Relaxed point defects in CdZnTe2 (R3m)

Each is one defect in a periodic cell, named by the atoms that it adds and removes. Nearby atoms may have rearranged, and its site needn't be the most stable one. Unless it was free, the lattice is the bulk crystal's, which may come from another functional.

As in place of one Te atom (AsCd12Te23Zn12, charge +1), relaxed in r2SCAN:
48
Lattice="-8.9412 2.5811 -7.3598 -2.2353 -9.0338 -7.3598 -11.1765 1.2905 7.3598" pbc="T T T"
Te -10.512 -6.064 -12.413
Zn -10.972 -3.717 -11.162
Te -4.63 -7.678 -8.468
Te -11.225 -3.971 -8.533
Te -15.82 -3.885 -8.455
Te -8.961 -0.173 -8.466
Te -6.686 -3.864 -8.417
Cd -13.547 -5.133 -7.457
Cd -11.264 -1.393 -7.464
Cd -8.944 -5.165 -7.439
As -20.411 -4.042 -7.351
Cd -18.067 -5.161 -7.28
Te -13.375 -5.174 -4.584
Te -8.848 -5.11 -4.587
Te -11.183 -1.375 -4.615
Te -13.485 2.62 -4.616
Te -4.402 -5.164 -4.529
Te -17.645 -5.105 -4.49
Te -15.592 -1.259 -4.54
Te -6.674 -1.228 -4.527
Te -19.949 -1.116 -4.487
Zn -11.089 -6.401 -4.352
Zn -4.485 -2.59 -3.751
Zn -6.474 1.396 -3.807
Zn -15.568 -6.507 -3.725
Zn -6.628 -6.445 -3.717
Zn -13.409 -2.616 -3.728
Zn -17.798 -2.533 -3.694
Zn -8.898 -2.518 -3.717
Zn -15.671 1.31 -3.725
Zn -11.771 0.948 -3.603
Te -6.816 1.298 -1.175
Te -9.039 -2.726 -1.094
Te -13.378 -2.607 -1.09
Te -4.514 -2.604 -1.108
Te -15.655 1.329 -1.088
Te -11.185 1.281 -1.119
Cd -8.981 -0.137 -0.093
Cd -4.606 -0.021 -0.102
Cd -6.734 -3.89 -0.006
Cd -15.622 -3.832 0.023
Cd -17.837 -0.006 0.023
Cd -13.443 -0.018 -0.025
Cd -11.266 -4.034 0.083
Te -13.415 -0.005 2.807
Te -8.93 0.038 2.778
Zn -11.178 -1.198 3.637
Cd -11.4 1.16 6.822
